Relaxed structures from a DFT study of these cases, among others:
- the reaction Ga* + F* + Hacac(g) → Ga(acac)* + HF(g) at a top Ga atom (originally bonded to 6 F) on GaF3(01-12) at its sixfold site
- the reaction Ga(acac)* + 2 F* → Ga vacancy + GaF2(acac)(g) at a top Ga atom (originally bonded to 6 F) on GaF3(01-12) at its sixfold site
- the reaction Ga* + 3 F* → Ga vacancy + GaF3(g) at a top Ga atom (originally bonded to 6 F) on GaF3(01-12) at its sixfold site
- the reaction Ga* + 3 F* + Hacac(g) → Ga vacancy + GaF2(acac)(g) + HF(g) at a top Ga atom (originally bonded to 6 F) on GaF3(01-12) at its sixfold site
- the vacancy left by removing a top Ga atom (originally bonded to 6 F) and 3 F on GaF3(01-12) at its sixfold site
- the etch reaction GaF3(s) + Hacac(g) → GaF2(acac)(g) + HF(g) of bulk GaF3 (R-3c)
- the reaction Ga* + F* + Sn(acac)2(g) → Ga(acac)* + SnF(acac)(g) at a top Ga atom (originally bonded to 6 F) on GaF3(01-12) at its sixfold site
- the reaction Ga* + 3 F* + Sn(acac)2(g) → Ga vacancy + GaF2(acac)(g) + SnF(acac)(g) at a top Ga atom (originally bonded to 6 F) on GaF3(01-12) at its sixfold site

They can include metastable forms and reference structures, such as a clean host or a free molecule. Learned potentials proposed many of the starting structures, and made any amorphous part.

A slab (C5F143Ga48H7O2), relaxed in r2SCAN+rVV10 with the first 56 atoms held:
205
Lattice="14.2072 0 0 0.9766 14.1736 0 0 0 30" pbc="T T F"
F 6.819 0.623 6
F 13.922 0.623 6
F 3.511 4.167 6.001
F 10.614 4.166 6
F 7.306 7.71 6
F 14.411 7.71 6
F 3.999 11.253 6
F 11.103 11.253 6
F 2.131 0.551 7.268
F 9.235 0.551 7.268
F 4.355 1.89 7.332
F 11.459 1.89 7.331
F 5.927 4.095 7.269
F 13.031 4.095 7.268
F 1.047 5.433 7.332
F 8.151 5.433 7.331
F 2.62 7.638 7.269
F 9.723 7.638 7.268
F 4.843 8.977 7.332
F 11.947 8.977 7.331
F 6.415 11.182 7.269
F 13.519 11.181 7.269
F 1.536 12.52 7.332
F 8.639 12.52 7.331
Ga 0.254 0.226 7.605
Ga 7.357 0.226 7.605
Ga 4.05 3.77 7.606
Ga 11.153 3.77 7.605
Ga 0.742 7.313 7.606
Ga 7.846 7.313 7.605
Ga 4.538 10.857 7.606
Ga 11.642 10.857 7.605
Ga 3.792 0.278 8.02
Ga 10.896 0.278 8.02
Ga 0.484 3.821 8.02
Ga 7.588 3.821 8.02
Ga 4.28 7.365 8.02
Ga 11.384 7.365 8.02
Ga 0.973 10.908 8.02
Ga 8.076 10.908 8.02
F 7.137 2.047 8.249
F 14.241 2.047 8.249
F 2.252 3.317 8.225
F 9.355 3.317 8.225
F 3.829 5.591 8.25
F 10.933 5.591 8.249
F 6.048 6.86 8.226
F 13.151 6.86 8.225
F 7.626 9.134 8.249
F 14.729 9.134 8.25
F 2.74 10.403 8.226
F 9.844 10.403 8.225
F 4.318 12.678 8.249
F 11.421 12.678 8.249
F 6.536 13.947 8.225
F 13.639 13.947 8.225
F 4.577 3.438 9.461
F 11.671 3.445 9.464
F 1.235 7.017 9.497
F 8.378 6.989 9.462
F 5.068 10.535 9.46
F 12.16 10.537 9.469
F 1.751 14.071 9.462
F 8.855 14.078 9.467
F 3.418 0.879 9.71
F 10.519 0.877 9.711
F 7.217 4.422 9.711
F 14.314 4.413 9.708
F 3.923 7.972 9.708
F 11.028 7.968 9.714
F 7.705 11.514 9.71
F 14.801 11.498 9.712
F 6.272 7.977 10.847
F 2.949 11.514 10.844
F 5.769 0.884 10.862
F 12.867 0.886 10.859
F 1.012 2.23 10.858
F 8.116 2.243 10.88
F 2.465 4.415 10.852
F 9.565 4.428 10.862
F 4.835 5.775 10.854
F 11.912 5.787 10.877
F 13.374 7.984 10.93
F 1.503 9.322 10.922
F 8.611 9.336 10.868
F 10.051 11.523 10.862
F 5.297 12.873 10.874
F 12.397 12.875 10.88
Ga 0.466 0.463 11.213
Ga 7.572 0.468 11.218
Ga 4.27 4.012 11.209
Ga 11.372 4.011 11.216
Ga 8.068 7.557 11.21
Ga 4.749 11.093 11.208
Ga 11.855 11.098 11.222
Ga 0.971 7.542 11.298
Ga 4.023 0.473 11.478
Ga 11.127 0.475 11.481
Ga 0.72 4.002 11.471
Ga 7.822 4.02 11.48
Ga 4.529 7.55 11.475
Ga 11.624 7.563 11.486
Ga 1.206 11.099 11.478
Ga 8.31 11.105 11.479
F 2.216 0.053 11.83
F 9.317 0.056 11.833
F 3.741 2.302 11.84
F 10.831 2.302 11.841
F 6.016 3.596 11.832
F 13.113 3.579 11.82
F 0.409 5.813 11.834
F 7.537 5.848 11.841
F 2.739 7.083 11.791
F 9.811 7.145 11.828
F 4.235 9.384 11.831
F 11.313 9.394 11.843
F 6.501 10.689 11.827
F 13.599 10.692 11.84
F 0.908 12.933 11.829
F 8.019 12.934 11.847
F 0.09 1.095 12.985
F 7.2 1.103 12.992
F 10.994 4.644 12.987
F 3.901 4.652 12.981
F 7.718 8.208 12.979
F 4.376 11.741 12.975
F 11.47 11.742 12.99
F 0.694 8.103 13.088
F 4.564 0.135 13.236
F 11.659 0.135 13.242
F 1.263 3.602 13.212
F 8.353 3.673 13.241
F 5.111 7.191 13.205
F 12.118 7.214 13.246
F 1.765 10.821 13.227
F 8.845 10.769 13.242
F 1.573 5.905 14.326
F 3.065 8.196 14.257
F 2.476 1.034 14.445
F 13.375 4.552 14.427
F 6.752 11.659 14.439
F 9.571 1.025 14.458
F 4.851 2.446 14.486
F 11.949 2.439 14.487
F 6.271 4.566 14.469
F 8.645 5.979 14.473
F 10.068 8.098 14.548
F 5.352 9.53 14.46
F 12.418 9.54 14.489
F 13.843 11.702 14.455
F 2.035 13.088 14.51
F 9.125 13.072 14.519
Ga 0.669 0.713 14.675
Ga 7.769 0.702 14.681
Ga 11.575 4.241 14.672
Ga 4.468 4.252 14.667
Ga 8.253 7.777 14.67
Ga 4.949 11.327 14.656
Ga 12.047 11.335 14.675
Ga 1.289 7.71 14.858
Ga 0.986 4.241 15.041
Ga 4.269 0.682 15.089
Ga 11.374 0.678 15.099
Ga 8.076 4.222 15.096
Ga 4.71 7.786 15.06
Ga 11.907 7.752 15.104
Ga 1.439 11.314 15.081
Ga 8.543 11.301 15.098
F 6.593 7.324 15.325
F 13.721 7.282 15.319
F 0.942 9.517 15.334
F 6.125 0.256 15.381
F 13.233 0.263 15.383
F 0.53 2.385 15.434
F 7.619 2.374 15.45
F 2.843 3.802 15.39
F 9.927 3.787 15.373
F 4.331 5.942 15.438
F 8.086 9.448 15.44
F 3.321 10.871 15.386
F 10.399 10.89 15.391
F 4.801 12.999 15.429
F 11.885 13.006 15.446
F 11.42 5.897 15.458
O 2.207 7.421 16.455
F 3.913 1.221 16.707
F 11.013 1.235 16.71
F 0.611 4.781 16.664
F 7.723 4.794 16.707
F 11.632 8.296 16.744
F 1.126 11.847 16.715
F 8.139 11.816 16.717
O 4.736 8.487 16.762
C 2.02 7.671 17.697
H 14.206 8.297 17.775
H 14.457 6.58 18.029
C 4.366 8.417 17.998
C 0.653 7.567 18.264
C 3.12 8.033 18.482
H 5.789 9.863 18.633
H 6.265 8.197 18.894
C 5.418 8.886 18.949
H 0.64 7.743 19.336
H 2.965 8.127 19.546
H 5.062 8.94 19.974

A slab (C5F143Ga48H7O2), relaxed in r2SCAN+rVV10 with the first 56 atoms held:
205
Lattice="14.2072 0 0 0.9766 14.1736 0 0 0 30" pbc="T T F"
F 6.819 0.623 6
F 13.922 0.623 6
F 3.511 4.167 6.001
F 10.614 4.166 6
F 7.306 7.71 6
F 14.411 7.71 6
F 3.999 11.253 6
F 11.103 11.253 6
F 2.131 0.551 7.268
F 9.235 0.551 7.268
F 4.355 1.89 7.332
F 11.459 1.89 7.331
F 5.927 4.095 7.269
F 13.031 4.095 7.268
F 1.047 5.433 7.332
F 8.151 5.433 7.331
F 2.62 7.638 7.269
F 9.723 7.638 7.268
F 4.843 8.977 7.332
F 11.947 8.977 7.331
F 6.415 11.182 7.269
F 13.519 11.181 7.269
F 1.536 12.52 7.332
F 8.639 12.52 7.331
Ga 0.254 0.226 7.605
Ga 7.357 0.226 7.605
Ga 4.05 3.77 7.606
Ga 11.153 3.77 7.605
Ga 0.742 7.313 7.606
Ga 7.846 7.313 7.605
Ga 4.538 10.857 7.606
Ga 11.642 10.857 7.605
Ga 3.792 0.278 8.02
Ga 10.896 0.278 8.02
Ga 0.484 3.821 8.02
Ga 7.588 3.821 8.02
Ga 4.28 7.365 8.02
Ga 11.384 7.365 8.02
Ga 0.973 10.908 8.02
Ga 8.076 10.908 8.02
F 7.137 2.047 8.249
F 14.241 2.047 8.249
F 2.252 3.317 8.225
F 9.355 3.317 8.225
F 3.829 5.591 8.25
F 10.933 5.591 8.249
F 6.048 6.86 8.226
F 13.151 6.86 8.225
F 7.626 9.134 8.249
F 14.729 9.134 8.25
F 2.74 10.403 8.226
F 9.844 10.403 8.225
F 4.318 12.678 8.249
F 11.421 12.678 8.249
F 6.536 13.947 8.225
F 13.639 13.947 8.225
F 4.572 3.44 9.46
F 11.675 3.448 9.466
F 1.263 6.987 9.464
F 8.374 6.981 9.46
F 12.169 10.533 9.462
F 5.027 10.566 9.508
F 1.75 14.083 9.468
F 8.86 14.078 9.463
F 3.416 0.868 9.713
F 10.522 0.883 9.709
F 7.213 4.423 9.709
F 14.314 4.423 9.71
F 3.898 7.959 9.706
F 11.014 7.966 9.711
F 7.716 11.513 9.708
F 14.824 11.516 9.711
F 5.77 0.885 10.847
F 6.261 7.956 10.85
F 10.062 11.518 10.849
F 12.869 0.896 10.859
F 1.009 2.249 10.875
F 8.116 2.243 10.873
F 2.457 4.433 10.856
F 9.565 4.43 10.858
F 4.808 5.775 10.855
F 11.913 5.787 10.876
F 13.364 7.973 10.862
F 1.502 9.331 10.869
F 8.63 9.318 10.86
F 2.964 11.528 10.938
F 5.299 12.864 10.932
F 12.403 12.879 10.869
Ga 0.466 0.47 11.221
Ga 7.568 0.463 11.214
Ga 4.262 4.005 11.209
Ga 11.368 4.012 11.217
Ga 0.964 7.557 11.214
Ga 8.067 7.553 11.206
Ga 11.861 11.1 11.211
Ga 4.766 11.087 11.322
Ga 4.025 0.469 11.48
Ga 11.129 0.476 11.478
Ga 0.716 4.02 11.478
Ga 7.821 4.014 11.475
Ga 4.516 7.546 11.464
Ga 11.621 7.562 11.479
Ga 1.21 11.109 11.481
Ga 8.322 11.095 11.474
F 2.21 0.066 11.839
F 9.321 0.058 11.826
F 3.727 2.306 11.827
F 10.835 2.306 11.841
F 6.011 3.598 11.828
F 13.114 3.604 11.835
F 0.423 5.848 11.838
F 7.537 5.843 11.839
F 2.705 7.129 11.831
F 9.813 7.136 11.829
F 4.209 9.35 11.843
F 11.33 9.389 11.841
F 6.539 10.629 11.808
F 13.604 10.683 11.815
F 0.899 12.941 11.839
F 8.028 12.926 11.839
F 0.086 1.122 12.986
F 7.207 1.111 12.981
F 3.887 4.644 12.98
F 10.996 4.651 12.99
F 0.602 8.19 12.989
F 7.691 8.185 12.977
F 11.498 11.741 12.979
F 4.503 11.625 13.114
F 11.662 0.14 13.238
F 4.591 0.191 13.222
F 1.248 3.683 13.24
F 8.368 3.679 13.233
F 5.046 7.138 13.213
F 12.167 7.217 13.234
F 8.891 10.742 13.217
F 1.706 10.752 13.232
F 2.462 1.088 14.447
F 6.278 4.58 14.426
F 10.084 8.122 14.426
F 5.346 9.44 14.36
F 6.82 11.657 14.414
F 9.575 1.035 14.458
F 11.941 2.449 14.486
F 4.867 2.45 14.492
F 13.369 4.57 14.48
F 1.54 5.988 14.469
F 8.672 5.985 14.488
F 2.975 8.082 14.538
F 12.463 9.524 14.481
F 13.86 11.667 14.453
F 2.011 13.093 14.473
F 9.158 13.075 14.463
Ga 0.671 0.713 14.67
Ga 7.772 0.691 14.667
Ga 4.474 4.239 14.66
Ga 11.562 4.244 14.679
Ga 1.152 7.784 14.68
Ga 8.289 7.79 14.654
Ga 12.066 11.327 14.668
Ga 5.044 11.243 14.933
Ga 4.801 7.76 15.034
Ga 4.263 0.673 15.079
Ga 11.373 0.676 15.097
Ga 0.97 4.225 15.096
Ga 8.067 4.222 15.082
Ga 11.875 7.769 15.087
Ga 1.462 11.315 15.085
Ga 8.564 11.312 15.067
F 3.251 10.824 15.306
F 10.427 10.858 15.347
F 4.712 13.067 15.309
F 6.139 0.24 15.379
F 13.23 0.269 15.378
F 0.504 2.386 15.448
F 7.618 2.374 15.425
F 2.832 3.807 15.375
F 9.917 3.801 15.392
F 11.406 5.919 15.435
F 6.655 7.305 15.368
F 13.718 7.315 15.381
F 0.977 9.446 15.439
F 8.118 9.448 15.439
F 11.899 13 15.436
F 4.346 5.909 15.451
F 3.957 1.239 16.704
F 11.012 1.236 16.708
F 0.655 4.805 16.71
F 7.666 4.788 16.689
F 11.495 8.314 16.699
O 4.517 8.385 16.723
O 5.516 10.945 16.698
F 1.087 11.859 16.7
F 8.338 11.857 16.714
H 6.001 6.292 17.738
C 5.233 8.264 17.81
C 5.825 10.676 17.89
H 6.442 12.695 18.185
H 4.388 6.416 18.432
C 5.365 6.899 18.391
C 5.79 9.366 18.423
C 6.231 11.808 18.774
H 5.814 6.917 19.381
H 6.225 9.228 19.403
H 7.101 11.541 19.373
H 5.407 12.016 19.463

A slab (C5F143Ga48H7O2), relaxed in r2SCAN+rVV10 with the first 56 atoms held:
205
Lattice="14.2072 0 0 0.9766 14.1736 0 0 0 30" pbc="T T F"
F 6.819 0.623 6
F 13.922 0.623 6
F 3.511 4.167 6.001
F 10.614 4.166 6
F 7.306 7.71 6
F 14.411 7.71 6
F 3.999 11.253 6
F 11.103 11.253 6
F 2.131 0.551 7.268
F 9.235 0.551 7.268
F 4.355 1.89 7.332
F 11.459 1.89 7.331
F 5.927 4.095 7.269
F 13.031 4.095 7.268
F 1.047 5.433 7.332
F 8.151 5.433 7.331
F 2.62 7.638 7.269
F 9.723 7.638 7.268
F 4.843 8.977 7.332
F 11.947 8.977 7.331
F 6.415 11.182 7.269
F 13.519 11.181 7.269
F 1.536 12.52 7.332
F 8.639 12.52 7.331
Ga 0.254 0.226 7.605
Ga 7.357 0.226 7.605
Ga 4.05 3.77 7.606
Ga 11.153 3.77 7.605
Ga 0.742 7.313 7.606
Ga 7.846 7.313 7.605
Ga 4.538 10.857 7.606
Ga 11.642 10.857 7.605
Ga 3.792 0.278 8.02
Ga 10.896 0.278 8.02
Ga 0.484 3.821 8.02
Ga 7.588 3.821 8.02
Ga 4.28 7.365 8.02
Ga 11.384 7.365 8.02
Ga 0.973 10.908 8.02
Ga 8.076 10.908 8.02
F 7.137 2.047 8.249
F 14.241 2.047 8.249
F 2.252 3.317 8.225
F 9.355 3.317 8.225
F 3.829 5.591 8.25
F 10.933 5.591 8.249
F 6.048 6.86 8.226
F 13.151 6.86 8.225
F 7.626 9.134 8.249
F 14.729 9.134 8.25
F 2.74 10.403 8.226
F 9.844 10.403 8.225
F 4.318 12.678 8.249
F 11.421 12.678 8.249
F 6.536 13.947 8.225
F 13.639 13.947 8.225
F 11.682 3.446 9.461
F 4.538 3.483 9.509
F 1.263 6.991 9.468
F 8.371 6.993 9.464
F 5.062 10.525 9.46
F 12.164 10.533 9.466
F 1.75 14.072 9.461
F 8.86 14.073 9.462
F 3.417 0.878 9.707
F 10.523 0.88 9.71
F 7.222 4.426 9.708
F 14.334 4.435 9.708
F 3.907 7.945 9.717
F 11.013 7.968 9.71
F 7.706 11.509 9.71
F 14.8 11.507 9.709
F 9.573 4.434 10.845
F 2.946 11.509 10.847
F 5.297 12.866 10.848
F 5.773 0.881 10.85
F 12.872 0.882 10.856
F 1.01 2.243 10.86
F 8.136 2.238 10.861
F 2.476 4.448 10.944
F 4.811 5.775 10.931
F 11.918 5.79 10.869
F 6.256 7.967 10.872
F 13.362 7.979 10.862
F 1.499 9.327 10.874
F 8.606 9.331 10.872
F 10.056 11.515 10.863
F 12.403 12.873 10.875
Ga 0.472 0.466 11.21
Ga 7.576 0.47 11.21
Ga 11.37 4.013 11.21
Ga 0.957 7.551 11.22
Ga 8.064 7.552 11.214
Ga 4.753 11.094 11.208
Ga 11.86 11.097 11.217
Ga 4.275 4.005 11.322
Ga 4.029 0.464 11.47
Ga 11.13 0.474 11.478
Ga 0.718 4.017 11.471
Ga 7.831 4.012 11.473
Ga 4.512 7.55 11.489
Ga 11.622 7.56 11.479
Ga 1.208 11.102 11.475
Ga 8.311 11.104 11.48
F 2.215 0.041 11.814
F 9.324 0.051 11.827
F 3.715 2.28 11.844
F 10.841 2.303 11.839
F 6.041 3.557 11.82
F 13.116 3.594 11.813
F 0.413 5.846 11.841
F 7.541 5.844 11.835
F 2.7 7.144 11.844
F 9.815 7.145 11.83
F 4.216 9.381 11.822
F 11.329 9.389 11.844
F 6.502 10.687 11.825
F 13.607 10.684 11.832
F 0.914 12.928 11.837
F 8.023 12.933 11.838
F 0.093 1.093 12.979
F 7.211 1.107 12.979
F 11.012 4.655 12.978
F 0.592 8.194 12.992
F 7.706 8.2 12.98
F 4.375 11.742 12.966
F 11.497 11.733 12.991
F 4.002 4.604 13.134
F 4.573 0.071 13.206
F 11.666 0.129 13.235
F 1.231 3.641 13.218
F 8.404 3.672 13.214
F 12.168 7.22 13.237
F 1.745 10.754 13.232
F 8.857 10.768 13.237
F 5.037 7.182 13.252
F 4.829 2.376 14.338
F 5.357 9.539 14.302
F 2.469 1.005 14.422
F 13.375 4.559 14.444
F 6.335 4.664 14.352
F 8.713 6.001 14.445
F 2.984 8.171 14.45
F 9.587 1.022 14.464
F 11.961 2.435 14.48
F 1.542 5.976 14.454
F 10.097 8.139 14.46
F 12.464 9.526 14.489
F 6.778 11.653 14.462
F 13.875 11.651 14.471
F 2.039 13.053 14.474
F 9.14 13.08 14.488
Ga 4.973 11.319 14.645
Ga 0.676 0.679 14.663
Ga 7.778 0.713 14.67
Ga 11.57 4.235 14.667
Ga 1.186 7.776 14.669
Ga 8.296 7.786 14.66
Ga 12.07 11.323 14.677
Ga 4.58 4.197 14.9
Ga 4.288 0.695 15.046
Ga 11.387 0.672 15.093
Ga 0.971 4.182 15.053
Ga 8.063 4.255 15.059
Ga 4.806 7.813 15.06
Ga 11.889 7.759 15.093
Ga 1.475 11.298 15.087
Ga 8.572 11.312 15.098
F 2.779 3.748 15.32
F 6.65 7.303 15.33
F 13.24 0.22 15.362
F 6.144 0.263 15.383
F 0.497 2.342 15.434
F 7.637 2.399 15.41
F 9.93 3.792 15.358
F 11.434 5.91 15.436
F 13.747 7.326 15.378
F 1.013 9.449 15.441
F 8.116 9.453 15.432
F 3.335 10.856 15.355
F 10.427 10.871 15.375
F 4.815 12.994 15.397
F 11.909 12.994 15.44
O 4.185 6.029 15.711
O 5.291 3.636 16.55
F 4.736 8.647 16.613
F 3.883 1.158 16.685
F 11.048 1.224 16.71
F 0.597 4.735 16.677
F 7.818 4.85 16.687
F 11.551 8.306 16.713
F 1.148 11.834 16.713
F 8.227 11.864 16.714
H 2.739 7.97 16.837
C 3.638 6.001 16.95
H 1.61 6.538 16.97
C 2.567 6.989 17.273
C 4.89 3.995 17.694
C 3.984 5.068 17.885
H 2.493 7.132 18.349
H 5.093 2.168 18.695
C 5.406 3.207 18.836
H 6.498 3.224 18.788
H 3.53 5.165 18.86
H 5.065 3.581 19.796

A slab (C5F143Ga48H7O2), relaxed in r2SCAN+rVV10 with the first 56 atoms held:
205
Lattice="14.2072 0 0 0.9766 14.1736 0 0 0 30" pbc="T T F"
F 6.819 0.623 6
F 13.922 0.623 6
F 3.511 4.167 6.001
F 10.614 4.166 6
F 7.306 7.71 6
F 14.411 7.71 6
F 3.999 11.253 6
F 11.103 11.253 6
F 2.131 0.551 7.268
F 9.235 0.551 7.268
F 4.355 1.89 7.332
F 11.459 1.89 7.331
F 5.927 4.095 7.269
F 13.031 4.095 7.268
F 1.047 5.433 7.332
F 8.151 5.433 7.331
F 2.62 7.638 7.269
F 9.723 7.638 7.268
F 4.843 8.977 7.332
F 11.947 8.977 7.331
F 6.415 11.182 7.269
F 13.519 11.181 7.269
F 1.536 12.52 7.332
F 8.639 12.52 7.331
Ga 0.254 0.226 7.605
Ga 7.357 0.226 7.605
Ga 4.05 3.77 7.606
Ga 11.153 3.77 7.605
Ga 0.742 7.313 7.606
Ga 7.846 7.313 7.605
Ga 4.538 10.857 7.606
Ga 11.642 10.857 7.605
Ga 3.792 0.278 8.02
Ga 10.896 0.278 8.02
Ga 0.484 3.821 8.02
Ga 7.588 3.821 8.02
Ga 4.28 7.365 8.02
Ga 11.384 7.365 8.02
Ga 0.973 10.908 8.02
Ga 8.076 10.908 8.02
F 7.137 2.047 8.249
F 14.241 2.047 8.249
F 2.252 3.317 8.225
F 9.355 3.317 8.225
F 3.829 5.591 8.25
F 10.933 5.591 8.249
F 6.048 6.86 8.226
F 13.151 6.86 8.225
F 7.626 9.134 8.249
F 14.729 9.134 8.25
F 2.74 10.403 8.226
F 9.844 10.403 8.225
F 4.318 12.678 8.249
F 11.421 12.678 8.249
F 6.536 13.947 8.225
F 13.639 13.947 8.225
F 4.576 3.439 9.46
F 11.668 3.444 9.466
F 1.234 7.022 9.502
F 8.388 6.968 9.45
F 12.167 10.539 9.474
F 5.031 10.561 9.48
F 1.745 14.075 9.465
F 8.861 14.084 9.463
F 3.42 0.869 9.714
F 10.515 0.873 9.712
F 7.214 4.412 9.715
F 14.309 4.414 9.708
F 3.918 7.966 9.706
F 11.038 7.963 9.719
F 7.708 11.548 9.686
F 14.81 11.492 9.72
F 2.458 4.421 10.848
F 4.837 5.772 10.849
F 6.279 7.954 10.827
F 8.642 9.314 10.816
F 10.066 11.512 10.842
F 5.77 0.879 10.873
F 12.857 0.886 10.858
F 1.004 2.234 10.864
F 8.105 2.232 10.905
F 9.558 4.417 10.867
F 11.911 5.784 10.884
F 13.379 7.985 10.946
F 1.504 9.328 10.939
F 2.949 11.528 10.897
F 5.305 12.87 10.927
F 12.395 12.872 10.896
Ga 0.458 0.465 11.216
Ga 7.569 0.455 11.216
Ga 4.261 4.016 11.206
Ga 11.368 4.008 11.216
Ga 8.076 7.549 11.189
Ga 11.86 11.092 11.234
Ga 0.98 7.546 11.307
Ga 4.748 11.089 11.271
Ga 8.311 11.081 11.421
Ga 4.014 0.475 11.485
Ga 11.123 0.473 11.482
Ga 0.716 4.007 11.473
Ga 7.813 4.014 11.484
Ga 4.535 7.547 11.467
Ga 11.63 7.559 11.495
Ga 1.206 11.107 11.497
F 6.525 10.583 11.706
F 2.203 0.059 11.833
F 9.316 0.055 11.836
F 3.727 2.312 11.828
F 10.829 2.298 11.847
F 6.006 3.598 11.84
F 13.108 3.58 11.821
F 0.407 5.817 11.838
F 7.542 5.844 11.84
F 2.744 7.074 11.796
F 9.815 7.14 11.828
F 4.221 9.361 11.832
F 8.061 12.91 11.82
F 15.097 12.941 11.834
F 11.319 9.389 11.854
F 13.599 10.7 11.864
F 7.18 1.031 13.024
F 14.256 1.103 12.984
F 10.981 4.642 12.988
F 3.892 4.677 12.975
F 7.732 8.213 12.957
F 11.463 11.74 13.017
F 0.711 8.112 13.101
F 4.432 11.661 13.05
F 4.551 0.21 13.247
F 1.26 3.609 13.216
F 8.327 3.635 13.245
F 5.14 7.202 13.197
F 8.906 10.723 13.164
F 11.627 0.126 13.259
F 12.125 7.212 13.261
F 1.737 10.841 13.259
F 6.82 11.864 13.853
F 1.564 5.916 14.322
F 3.095 8.228 14.254
F 2.42 1.08 14.4
F 13.364 4.543 14.401
F 8.65 5.943 14.4
F 5.49 9.552 14.419
F 9.496 0.931 14.464
F 11.919 2.422 14.484
F 4.82 2.505 14.494
F 6.267 4.586 14.482
F 12.287 9.547 14.542
F 1.999 13.113 14.514
Ga 8.264 7.729 14.631
F 10.07 8.039 14.557
F 13.792 11.633 14.638
Ga 0.623 0.729 14.677
Ga 7.693 0.724 14.74
Ga 11.57 4.229 14.666
Ga 4.452 4.315 14.67
Ga 11.956 11.336 14.731
Ga 5.2 11.377 14.768
Ga 1.321 7.72 14.863
Ga 8.292 11.254 14.908
F 8.939 13.049 14.925
Ga 0.972 4.254 15.041
Ga 4.753 7.853 15.03
Ga 11.333 0.668 15.101
Ga 4.189 0.761 15.085
Ga 8.073 4.228 15.089
Ga 11.906 7.726 15.131
Ga 1.531 11.315 15.115
F 6.623 7.324 15.335
F 13.732 7.327 15.33
F 13.189 0.271 15.401
F 0.498 2.399 15.441
F 9.92 3.775 15.362
F 2.831 3.857 15.406
F 4.345 6.005 15.425
F 8.137 9.426 15.384
F 1.017 9.523 15.372
F 3.462 10.92 15.373
F 10.193 10.981 15.395
F 4.832 13.082 15.391
F 6.044 0.373 15.464
F 7.618 2.4 15.494
F 11.434 5.872 15.481
F 11.812 13.007 15.488
F 6.784 11.351 16.102
O 2.224 7.401 16.464
F 10.939 1.242 16.7
F 3.778 1.298 16.695
F 0.563 4.795 16.654
F 7.765 4.848 16.692
O 4.771 8.568 16.727
F 11.6 8.264 16.771
F 1.288 11.852 16.76
C 2.013 7.788 17.669
H 14.174 8.332 17.729
C 4.302 8.729 17.915
H 14.493 6.638 18.048
C 0.65 7.648 18.243
C 3.062 8.332 18.41
H 5.222 10.55 18.461
H 6.238 9.14 18.697
C 5.219 9.511 18.801
H 0.63 7.87 19.306
H 2.859 8.585 19.44
H 4.91 9.485 19.843
